Relaxed structures from a DFT study of these cases:
- an O vacancy with added H near the interface of amorphous Al2O3 on amorphous InGa3Zn2O8
- an O vacancy near the interface of amorphous Al2O3 on amorphous InGa3Zn2O8

They can include metastable forms and reference structures, such as a clean host or a free molecule. Learned potentials proposed many of the starting structures, and made any amorphous part.

A periodic cell (Al52Ga30HIn10O157Zn20, charge +1), relaxed in r2SCAN:
270
Lattice="11 0 0 0 11 0 0 0 25.3497" pbc="T T T"
Ga 8.362 3.826 0.244
O 7.865 9.259 0.237
O 0.232 9.892 0.264
In 2.624 4.001 0.423
Zn 7.456 0.216 0.612
Zn 3.585 0.756 0.635
Ga 5.71 5.803 0.904
Ga 9.577 9.055 0.968
O 8.877 5.425 1.145
O 3.796 5.617 1.07
Ga 3.125 7.345 1.127
In 10.886 6.128 1.226
O 1.343 7.734 1.249
O 5.846 3.15 1.325
O 9.09 2.787 1.608
O 3.321 10.097 1.622
O 2.974 2.347 1.652
Zn 0.035 2.846 1.675
O 0.394 0.927 1.764
Zn 1.422 9.996 1.887
O 6.219 0.243 2.14
O 8.957 10.547 2.111
O 0.827 4.479 2.311
O 9.808 7.739 2.345
Ga 6.055 1.986 2.64
O 3.953 7.851 2.741
O 5.973 5.633 2.821
Zn 8.224 6.349 2.787
O 7.216 8.005 3.066
Ga 10.235 0.379 3.157
Zn 8.726 3.595 3.277
Ga 2.83 2.018 3.441
Ga 3.843 9.837 3.385
Ga 5.599 7.355 3.508
In 7.289 10.009 3.473
O 0.34 9.83 3.575
Zn 4.801 4.507 3.784
O 7.304 2.361 3.933
O 4.651 2.475 3.875
O 0.982 6.719 3.91
Ga 10.72 8.056 3.933
O 2.793 0.301 3.99
Ga 1.288 4.81 4.074
O 10.009 1.855 4.285
O 8.706 5.18 4.287
Zn 2.807 7.121 4.43
O 5.394 9.698 4.373
O 1.758 2.93 4.572
O 3.146 5.179 4.621
O 8.671 10.666 4.916
O 2.928 8.936 5.024
Zn 1.564 10.352 5.097
Ga 8.316 1.496 5.245
O 5.053 7.236 5.255
Ga 5.491 2.428 5.575
O 5.923 4.236 5.563
O 10.023 7.985 5.608
O 0.534 4.688 5.817
Zn 10.715 2.895 5.864
Ga 4.555 8.896 6.023
O 6.653 1.121 6.133
In 7.827 4.958 6.207
Zn 4.811 5.748 6.384
O 8.765 2.851 6.509
In 2.436 3.838 6.534
Zn 10.756 6.33 6.568
O 4.056 2.436 6.746
In 9.118 9.547 6.684
O 0.533 10.301 6.667
O 4.528 10.482 7.021
O 7.076 9.149 7.189
O 0.961 2.435 7.44
O 1.358 7.069 7.422
Ga 6.32 10.801 7.441
O 9.204 5.729 7.473
O 6.306 5.989 7.632
O 3.618 5.083 7.739
Ga 0.855 8.75 7.747
Zn 1.505 0.556 7.786
O 4.188 8.087 7.834
O 8.825 0.234 8.079
Ga 4.45 1.931 8.464
In 8.043 2.219 8.488
O 10.118 8.84 8.461
O 6.133 1.19 8.718
Zn 2.891 6.709 8.677
Ga 3.851 9.817 8.724
In 6.177 7.816 8.755
O 3.155 0.764 8.937
O 1.995 9.603 8.865
Ga 5.47 4.833 8.956
O 7.144 4.003 9.1
Ga 0.375 2.744 9.207
Zn 8.79 5.137 9.245
O 9.655 3.227 9.521
O 5.525 9.73 9.606
O 0.241 0.885 9.716
O 4.516 3.313 9.669
O 1.628 3.966 9.798
Ga 9.591 10.928 9.776
Ga 9.509 7.91 9.916
O 4.87 6.305 9.954
O 7.786 7.314 9.961
Zn 1.893 0.081 10.391
O 10.072 6.235 10.368
Zn 6.312 0.25 10.58
O 8.218 1.002 10.564
O 2.108 6.962 10.585
Ga 3.089 3.364 10.815
O 9.813 9.478 10.982
In 0.776 5.424 11.151
O 3.011 9.822 11.287
O 2.454 1.784 11.537
In 9.143 2.592 11.652
Zn 7.868 6.313 11.724
Ga 4.461 6.372 11.754
Ga 2.209 8.31 11.874
O 5.317 1.048 12.046
O 0.007 3.529 11.977
O 3.523 4.698 12.035
O 8.245 4.47 12.149
O 6.103 6.899 12.404
Zn 3.679 0.187 12.509
O 10.298 1.099 12.831
Ga 1.077 1.588 12.809
Ga 9.871 9.115 12.839
O 3.51 7.486 12.948
O 8.525 7.842 12.953
O 0.656 8.346 12.991
O 0.631 5.658 13.274
Ga 6.184 1.895 13.388
O 1.97 0.083 13.483
Ga 6.764 8.249 13.52
O 8.031 2.133 13.617
O 5.991 3.706 13.649
Al 0.069 4.067 13.689
O 6.591 10.046 13.744
Al 7.835 4.101 13.829
Zn 4.106 4.152 13.761
O 1.295 2.867 14.085
Al 0.723 7.07 14.268
O 9.737 10.032 14.43
Ga 9.46 0.951 14.582
O 9.564 4.034 14.604
O 7.521 5.615 14.791
Al 3.763 7.51 14.778
O 4.228 5.721 15.008
O 5.532 1.379 15.097
O 5.783 7.631 15.068
O 3.38 9.306 15.068
Al 2.018 10.484 15.116
O 2.12 6.808 15.256
O 10.361 7.291 15.331
Al 6.5 10.861 15.277
O 3.321 3.443 15.5
Al 5.9 5.806 15.613
Al 8.798 6.507 15.729
O 8.089 0.381 15.896
O 10.565 1.902 15.912
Al 1.494 2.523 15.851
Al 2.59 5.152 15.891
Al 9.981 9.005 15.94
O 2.328 0.956 16.032
O 0.716 9.661 16.038
O 0.902 4.294 16.139
O 8.293 8.231 16.075
Al 4.828 2.711 16.153
Al 9.879 3.576 16.398
O 5.862 4.14 16.469
O 5.768 9.836 16.481
Al 6.608 8.238 16.709
Al 4.105 9.383 16.695
O 9.048 5.193 16.933
O 8.157 2.88 16.964
O 4.151 7.685 17.038
O 6.738 6.4 17.168
Al 7.377 4.434 17.357
Al 8.06 1.212 17.463
O 4.394 1.954 17.647
O 2.74 5.337 17.636
O 2.982 10.204 17.663
O 1.639 2.53 17.809
Al 1.217 9.625 17.768
Al 2.773 1.028 17.91
O 10.281 9.115 18.105
O 10.388 3.461 18.215
Al 1.273 4.356 18.215
Al 3 7.006 18.183
O 1.518 7.968 18.247
O 6.623 0.624 18.321
O 6.927 8.588 18.43
O 9.424 0.787 18.515
Al 0.004 1.798 18.544
O 0.987 0.201 18.596
O 0.217 5.747 18.559
Al 9.565 5.083 18.931
Al 7.35 6.89 18.908
Al 10.861 7.445 18.942
O 7.589 4.841 19.074
O 9.094 6.898 19.069
Al 5.228 1.574 19.19
Al 6.483 10.101 19.368
Al 9.496 10.195 19.36
O 3.538 0.924 19.667
O 3.589 6.826 19.828
O 4.882 9.374 19.79
O 6.058 2.999 20.023
O 1.966 4.254 20.035
O 6.111 6.539 20.15
O 0.539 1.878 20.264
O 8.01 9.96 20.283
Al 1.021 0.127 20.477
Al 6.262 4.775 20.482
O 5.928 0.552 20.645
O 2.163 9.719 20.597
O 9.877 4.719 20.65
O 0.28 7.484 20.674
Al 3.798 10.454 20.674
Al 3.029 5.481 20.802
Al 5.011 7.857 20.771
O 10.488 10.297 20.78
Al 1.379 3.046 21.206
Al 6.782 1.975 21.302
O 4.482 4.616 21.411
Al 0.145 5.811 21.506
Al 1.795 8.124 21.559
O 8.389 2.386 21.943
O 1.891 6.221 21.93
O 6.233 8.575 21.939
O 7.265 4.836 22.014
O 3.638 8.182 21.978
Al 7.641 9.552 21.99
O 2.744 2.446 22.244
Al 9.011 4.256 22.155
O 1.064 0.365 22.271
O 0.478 3.963 22.382
O 3.977 10.965 22.45
Al 4.214 3.353 22.63
Al 10.675 10.15 22.595
O 5.663 2.273 22.698
O 9.169 9.028 22.742
O 9.877 5.994 22.753
O 7.268 0.108 22.908
Al 2.516 0.818 23.036
O 0.866 8.801 23.048
Al 5.509 0.478 23.186
Al 8.555 1.411 23.461
Al 6.642 5.677 23.452
Al 9.337 7.438 23.529
O 5.09 6.376 23.611
Al 4.231 7.862 23.573
O 10.024 0.48 23.866
O 9.34 3.724 23.946
O 7.683 7.011 24
Al 0.113 3.933 24.073
O 4.152 3.468 24.387
O 5.347 8.964 24.587
O 2.133 0.522 24.691
O 2.878 8.004 24.711
O 6.697 4.444 24.775
Al 1.049 8.394 24.805
O 5.176 0.934 24.863
O 7.585 1.908 24.88
Al 5.786 2.721 24.951
O 0.995 5.147 25.001
O 10.311 7.66 24.993
O 0.567 2.565 25.075
Al 0.407 0.745 25.191
Al 6.764 7.946 25.197
H 4.862 9.446 25.278

A periodic cell (Al52Ga30HIn10O157Zn20, charge +3), relaxed in HSE06:
270
Lattice="11 0 0 0 11 0 0 0 25.3497" pbc="T T T"
O 7.786 9.402 0.005
O 0.258 9.965 0.2
Ga 8.396 3.802 0.285
In 2.41 3.885 0.358
Zn 7.363 0.277 0.544
Zn 3.711 0.93 0.554
Ga 9.468 9.094 0.834
H 3.837 9.63 0.818
Ga 5.38 4.81 1.015
O 3.651 5.453 1.045
O 8.904 5.402 1.13
O 5.735 2.988 1.198
In 10.856 6.183 1.21
Ga 3.03 7.174 1.165
O 1.32 7.805 1.333
O 3.367 10.173 1.484
O 0.356 0.965 1.741
O 2.983 2.354 1.652
O 9.04 2.785 1.688
Zn 10.96 2.873 1.734
Zn 1.363 10.039 1.869
O 8.918 10.514 2.046
O 6.215 0.266 2.137
O 0.803 4.515 2.268
O 9.739 7.787 2.259
O 4.086 7.931 2.471
Ga 6 1.966 2.681
O 5.806 5.466 2.705
Zn 8.238 6.366 2.736
O 7.1 7.914 2.876
Ga 10.163 0.375 3.12
Ga 3.856 9.671 3.337
Ga 2.806 1.955 3.418
Zn 8.681 3.578 3.364
Ga 5.523 7.221 3.392
In 7.263 9.9 3.365
O 0.289 9.855 3.549
O 2.744 0.162 3.736
O 4.601 2.464 3.878
Ga 10.643 8.091 3.851
O 7.221 2.385 3.962
Zn 4.685 4.559 4.01
Ga 1.245 4.815 4.03
O 0.87 6.732 3.952
O 9.918 1.824 4.284
O 8.562 5.207 4.282
O 5.405 9.666 4.311
O 1.744 2.904 4.509
O 3.011 5.235 4.729
O 2.991 8.839 4.942
O 8.575 10.615 4.86
Zn 1.618 10.273 5.024
Ga 8.22 1.43 5.234
O 5.194 7.134 5.195
Zn 2.307 7.065 5.264
O 9.884 8.003 5.501
Ga 5.427 2.384 5.597
O 5.829 4.201 5.631
O 0.424 4.651 5.729
Zn 10.589 2.893 5.897
Ga 4.676 8.815 5.927
O 6.573 1.062 6.128
In 7.731 4.936 6.203
Zn 10.61 6.337 6.417
O 8.658 2.795 6.51
In 2.346 3.82 6.488
Zn 4.748 5.808 6.513
O 0.632 10.31 6.617
O 3.961 2.399 6.724
In 9.001 9.493 6.652
O 4.478 10.396 6.931
O 1.378 7.145 7.051
O 6.981 9.101 7.139
O 0.896 2.466 7.426
O 9.155 5.665 7.423
Ga 6.233 10.756 7.471
Zn 1.478 0.612 7.718
O 3.402 5.123 7.673
O 6.278 5.886 7.71
Ga 0.846 8.763 7.675
O 4.213 7.982 7.753
O 8.789 0.152 8.09
O 10.11 8.685 8.315
Ga 4.376 1.914 8.44
In 8.021 2.168 8.507
Ga 3.81 9.739 8.604
O 6.075 1.198 8.694
Zn 2.857 6.683 8.713
In 6.156 7.779 8.764
O 3.106 0.686 8.852
O 2.013 9.4 8.894
Ga 5.576 4.784 9.113
Ga 0.381 2.712 9.229
O 7.198 3.944 9.243
Zn 8.85 5.069 9.218
O 9.659 3.163 9.514
O 5.497 9.744 9.481
O 4.459 3.317 9.613
O 0.252 0.835 9.655
O 1.6 3.943 9.837
Ga 9.497 7.891 9.847
Ga 9.572 10.95 9.795
O 4.875 6.271 9.989
O 7.769 7.339 9.951
Zn 1.902 0.011 10.344
O 10.062 6.221 10.319
Zn 6.253 0.257 10.56
O 8.194 1.008 10.551
O 2.054 6.915 10.555
Ga 3.074 3.358 10.831
O 9.828 9.453 10.907
In 0.72 5.397 11.166
O 2.991 9.791 11.307
O 2.432 1.757 11.503
In 9.112 2.601 11.665
Zn 7.868 6.328 11.733
Ga 4.483 6.341 11.8
Ga 2.201 8.264 11.848
O 10.969 3.527 11.995
O 3.58 4.656 12.044
O 5.316 1.022 12.072
O 8.24 4.478 12.177
O 6.105 6.914 12.424
Zn 3.66 0.159 12.514
O 10.293 1.097 12.803
Ga 1.072 1.573 12.802
Ga 9.877 9.097 12.783
O 3.482 7.443 12.945
O 8.513 7.863 12.929
O 0.641 8.306 12.957
O 0.633 5.625 13.274
Ga 6.196 1.858 13.419
O 1.958 0.082 13.496
Ga 6.767 8.256 13.547
O 8.041 2.112 13.622
O 6.014 3.67 13.677
Al 0.054 4.045 13.714
Zn 4.142 4.12 13.78
O 6.592 10.048 13.793
Al 7.829 4.101 13.853
O 1.288 2.845 14.084
Al 0.719 7.043 14.251
O 9.728 10.03 14.367
Ga 9.451 0.95 14.562
O 9.549 4.04 14.634
O 7.516 5.609 14.833
Al 3.745 7.484 14.785
O 4.231 5.707 15.011
O 5.549 1.374 15.135
O 5.79 7.628 15.093
O 3.357 9.285 15.058
Al 2.004 10.475 15.119
O 2.105 6.772 15.255
O 10.346 7.277 15.298
Al 6.512 10.86 15.325
O 3.33 3.415 15.499
Al 5.894 5.811 15.648
Al 8.798 6.491 15.757
Al 9.969 8.999 15.84
O 8.11 0.375 15.924
O 10.549 1.897 15.899
Al 1.471 2.491 15.852
Al 2.582 5.103 15.86
O 2.324 0.934 16.048
O 0.68 9.662 16.034
O 0.886 4.267 16.126
O 8.311 8.228 16.093
Al 4.836 2.706 16.188
Al 9.869 3.56 16.415
O 5.856 4.147 16.507
O 5.764 9.826 16.514
Al 6.628 8.242 16.729
Al 4.096 9.367 16.67
O 8.161 2.89 17.021
O 9.042 5.19 16.983
O 4.113 7.666 17.011
O 6.729 6.415 17.206
Al 7.36 4.438 17.408
Al 8.093 1.214 17.491
O 2.718 5.291 17.6
O 4.416 1.952 17.692
O 2.993 10.18 17.668
O 1.64 2.513 17.803
Al 1.195 9.626 17.761
Al 2.793 1.013 17.915
Al 2.91 6.968 18.07
O 10.417 3.473 18.234
Al 1.252 4.337 18.193
O 1.495 7.97 18.231
O 10.316 9.133 18.198
O 6.662 0.639 18.368
O 9.466 0.806 18.538
O 6.925 8.594 18.458
O 1.025 0.191 18.612
Al 0.037 1.801 18.576
O 0.244 5.765 18.591
Al 9.585 5.112 18.915
Al 7.345 6.896 18.946
Al 10.85 7.472 18.96
O 7.518 4.883 19.133
O 9.091 6.902 19.067
Al 5.258 1.614 19.252
Al 6.53 10.117 19.391
Al 9.576 10.239 19.402
O 3.523 0.922 19.689
O 3.514 6.768 19.723
O 1.986 4.231 20.025
O 5.001 9.322 19.972
O 6.022 2.992 20.199
O 0.602 1.868 20.275
O 6.131 6.625 20.282
O 8.06 9.969 20.309
Al 1.153 0.124 20.467
Al 6.27 4.781 20.591
O 9.873 4.799 20.645
Al 4.759 7.705 20.564
O 5.864 0.527 20.659
O 0.265 7.523 20.7
O 2.296 9.686 20.652
Al 3.937 10.529 20.723
Al 2.993 5.461 20.783
O 10.57 10.369 20.822
Al 1.434 3.03 21.214
Al 6.757 1.878 21.535
O 4.478 4.782 21.512
Al 0.169 5.817 21.467
Al 1.798 8.135 21.57
O 8.421 2.593 21.872
O 1.895 6.251 21.892
O 3.774 8.007 22.033
Al 8.973 4.331 22.1
O 7.269 5 22.123
Al 7.927 9.944 22.06
O 2.841 2.495 22.24
O 1.213 0.399 22.259
O 0.534 3.977 22.361
O 4.035 10.927 22.504
Al 10.822 10.268 22.628
Al 4.255 3.453 22.674
O 6.481 9.231 22.724
O 7.463 0.518 22.761
O 5.778 2.61 22.846
O 9.985 5.98 22.807
O 9.326 9.164 22.787
Al 2.642 0.882 23.035
O 0.946 8.84 23.067
Al 8.724 1.732 23.443
Al 9.482 7.508 23.458
Al 5.486 10.632 23.491
Al 6.771 5.782 23.621
Al 4.149 7.966 23.728
O 10.142 0.67 23.831
O 9.329 3.696 23.93
Al 0.078 4.078 24.018
O 7.86 7.108 23.956
O 5.452 6.846 24.066
Al 6.676 8.396 24.345
O 4.136 3.531 24.455
O 5.042 9.257 24.627
O 2.196 0.688 24.693
Al 5.86 2.58 24.685
O 5.326 0.854 24.799
O 2.77 7.842 24.76
Al 1.036 8.428 24.833
O 7.657 2.038 24.893
O 6.667 4.57 24.942
O 0.947 5.26 24.978
O 10.333 7.727 24.988
O 0.581 2.713 25.095
Al 0.454 0.846 25.173

A periodic cell (Al52Ga30HIn10O157Zn20, charge +3), relaxed in HSE06:
270
Lattice="11 0 0 0 11 0 0 0 25.3497" pbc="T T T"
O 7.803 9.409 0.032
H 4.571 9.541 0.146
O 0.247 9.969 0.204
Ga 8.39 3.826 0.289
In 2.426 3.894 0.381
Zn 7.505 0.329 0.63
Zn 3.657 0.811 0.637
Ga 9.506 9.094 0.847
Ga 5.39 4.837 1.039
O 3.671 5.492 1.016
O 8.927 5.417 1.129
O 5.739 3.014 1.203
In 10.889 6.181 1.213
Ga 3.073 7.24 1.167
O 1.334 7.778 1.298
O 3.318 10.12 1.519
O 0.349 0.98 1.742
O 2.989 2.354 1.659
O 9.033 2.792 1.674
Zn 10.961 2.884 1.738
Zn 1.419 10.084 1.86
O 8.932 10.536 2.043
O 6.244 0.289 2.131
O 0.82 4.515 2.271
O 9.769 7.8 2.263
O 4.13 7.907 2.486
Ga 5.996 1.985 2.682
O 5.843 5.479 2.719
Zn 8.272 6.383 2.747
O 7.137 7.933 2.876
Ga 10.185 0.381 3.137
Ga 3.858 9.721 3.264
Ga 2.819 1.984 3.437
Zn 8.689 3.593 3.357
Ga 5.559 7.242 3.404
In 7.267 9.918 3.382
O 0.323 9.878 3.543
Ga 10.68 8.114 3.849
O 2.832 0.238 3.886
O 7.235 2.4 3.95
O 4.617 2.517 3.877
O 0.884 6.736 3.939
Zn 4.706 4.594 4.025
Ga 1.26 4.827 4.038
O 9.936 1.85 4.277
O 8.589 5.217 4.284
O 5.401 9.671 4.282
O 1.752 2.944 4.517
O 3.03 5.256 4.755
O 2.991 8.84 4.912
O 8.603 10.64 4.851
Zn 1.651 10.296 5.038
Ga 8.236 1.456 5.224
O 5.239 7.155 5.207
Zn 2.311 7.081 5.258
O 9.916 8.025 5.497
Ga 5.432 2.404 5.596
O 5.846 4.217 5.644
O 0.44 4.676 5.745
Zn 10.605 2.917 5.893
Ga 4.654 8.835 5.884
O 6.585 1.078 6.109
In 7.742 4.953 6.203
Zn 10.619 6.355 6.42
O 8.67 2.813 6.505
In 2.364 3.841 6.501
Zn 4.758 5.844 6.516
O 0.641 10.307 6.624
O 3.972 2.409 6.729
In 9.043 9.522 6.651
O 4.492 10.396 6.921
O 1.399 7.143 7.057
O 7.031 9.128 7.16
O 0.906 2.477 7.427
O 9.162 5.687 7.427
Ga 6.246 10.765 7.434
Zn 1.487 0.626 7.705
O 3.452 5.115 7.703
O 6.292 5.907 7.711
O 4.221 7.985 7.736
Ga 0.866 8.761 7.679
O 8.832 0.181 8.08
O 10.128 8.685 8.315
Ga 4.386 1.909 8.439
In 8.023 2.173 8.495
Ga 3.825 9.734 8.593
O 6.084 1.183 8.682
Zn 2.881 6.693 8.718
O 3.111 0.682 8.842
In 6.168 7.793 8.751
O 2.032 9.39 8.903
Ga 5.552 4.789 9.085
Ga 0.379 2.714 9.226
O 7.183 3.947 9.218
Zn 8.837 5.072 9.212
O 9.655 3.168 9.51
O 5.486 9.729 9.502
O 4.469 3.301 9.624
O 0.261 0.842 9.664
O 1.605 3.94 9.836
Ga 9.499 7.887 9.834
Ga 9.582 10.958 9.791
O 4.868 6.275 9.984
O 7.77 7.343 9.954
Zn 1.909 0.003 10.333
O 10.056 6.217 10.322
O 8.193 1.004 10.547
Zn 6.251 0.245 10.554
O 2.057 6.913 10.558
Ga 3.077 3.351 10.83
O 9.829 9.451 10.897
In 0.721 5.394 11.155
O 2.981 9.793 11.324
O 2.437 1.754 11.512
In 9.105 2.599 11.654
Zn 7.864 6.323 11.724
Ga 4.476 6.337 11.792
Ga 2.198 8.261 11.849
O 10.965 3.522 11.982
O 3.576 4.653 12.043
O 5.316 1.013 12.073
O 8.233 4.471 12.178
O 6.099 6.9 12.427
Zn 3.652 0.163 12.518
O 10.286 1.104 12.801
Ga 1.068 1.57 12.799
Ga 9.87 9.087 12.76
O 3.477 7.436 12.948
O 8.506 7.856 12.928
O 0.635 8.299 12.956
O 0.632 5.614 13.266
Ga 6.189 1.85 13.42
O 1.947 0.082 13.507
Ga 6.758 8.248 13.541
O 8.034 2.106 13.627
O 6.008 3.662 13.685
Al 0.041 4.037 13.697
Zn 4.138 4.116 13.777
O 6.583 10.037 13.8
Al 7.822 4.093 13.852
O 1.273 2.843 14.087
Al 0.715 7.031 14.241
O 9.716 10.03 14.339
Ga 9.441 0.951 14.553
O 9.545 4.037 14.633
O 7.508 5.598 14.839
Al 3.735 7.475 14.783
O 4.223 5.699 15.015
O 5.544 1.368 15.139
O 5.785 7.621 15.095
O 3.335 9.273 15.065
Al 1.983 10.465 15.126
O 2.094 6.758 15.256
O 10.335 7.266 15.28
Al 6.503 10.852 15.328
O 3.321 3.404 15.498
Al 5.886 5.805 15.65
Al 8.793 6.48 15.756
Al 9.953 8.991 15.789
O 8.107 0.36 15.926
O 10.538 1.887 15.9
Al 1.457 2.479 15.853
Al 2.574 5.089 15.857
O 0.648 9.658 16.046
O 2.309 0.922 16.056
O 0.877 4.255 16.144
O 8.31 8.222 16.093
Al 4.827 2.699 16.189
Al 9.868 3.553 16.413
O 5.847 4.141 16.515
O 5.751 9.82 16.518
Al 6.622 8.239 16.725
Al 4.081 9.359 16.672
O 8.156 2.881 17.021
O 9.039 5.183 16.986
O 4.107 7.658 17.013
O 6.726 6.413 17.208
Al 7.356 4.428 17.406
Al 8.092 1.204 17.491
O 2.713 5.277 17.598
O 4.405 1.941 17.694
O 2.975 10.166 17.674
O 1.631 2.501 17.812
Al 1.168 9.614 17.776
Al 2.78 0.999 17.918
Al 2.898 6.955 18.058
O 10.406 3.462 18.24
Al 1.246 4.324 18.191
O 1.485 7.955 18.232
O 10.323 9.127 18.262
O 6.658 0.636 18.373
O 6.927 8.593 18.457
O 1.018 0.185 18.628
O 9.455 0.798 18.555
Al 0.03 1.794 18.589
O 0.244 5.75 18.614
Al 9.581 5.097 18.919
Al 7.346 6.89 18.938
Al 10.841 7.462 18.974
O 7.51 4.874 19.132
O 9.088 6.886 19.07
Al 5.247 1.606 19.252
Al 6.53 10.114 19.389
Al 9.568 10.237 19.432
O 3.523 0.907 19.696
O 3.517 6.751 19.706
O 1.992 4.218 20.029
O 5.002 9.327 19.974
O 6.006 2.997 20.197
O 0.597 1.863 20.289
O 6.136 6.628 20.281
O 8.044 9.959 20.336
Al 1.142 0.12 20.483
Al 4.756 7.698 20.53
Al 6.266 4.785 20.588
O 5.873 0.533 20.67
O 9.861 4.778 20.65
O 0.244 7.509 20.716
O 2.283 9.671 20.66
Al 3.918 10.512 20.732
Al 2.996 5.454 20.777
O 10.555 10.382 20.853
Al 1.445 3.017 21.221
Al 6.741 1.903 21.521
O 4.482 4.787 21.519
Al 0.173 5.787 21.467
Al 1.768 8.126 21.572
O 8.404 2.57 21.878
O 1.9 6.251 21.883
O 3.791 7.998 22.008
Al 8.968 4.319 22.106
O 7.262 4.993 22.127
Al 7.91 9.929 22.081
O 2.851 2.484 22.244
O 1.226 0.39 22.273
O 0.544 3.973 22.358
O 4.053 10.913 22.511
Al 4.253 3.456 22.681
Al 10.818 10.277 22.653
O 7.393 0.503 22.799
O 9.997 5.96 22.81
O 6.451 9.244 22.795
O 9.313 9.167 22.803
O 5.765 2.588 22.855
Al 2.656 0.875 23.057
O 0.929 8.828 23.072
Al 5.589 10.792 23.422
Al 8.707 1.747 23.465
Al 9.53 7.504 23.451
Al 6.789 5.793 23.626
Al 4.154 7.947 23.684
O 10.118 0.672 23.834
O 9.324 3.681 23.922
O 7.9 7.105 23.936
Al 0.084 4.07 24.019
O 5.506 6.922 24.088
Al 6.755 8.393 24.366
O 4.143 3.558 24.452
O 2.18 0.686 24.699
Al 5.815 2.575 24.718
O 2.805 7.872 24.736
O 5.041 9.307 24.666
O 5.263 0.865 24.807
O 7.634 2.041 24.902
Al 1.056 8.435 24.851
O 6.675 4.605 24.952
O 0.96 5.249 24.97
O 10.35 7.724 24.988
O 0.572 2.711 25.096
Al 0.449 0.853 25.185
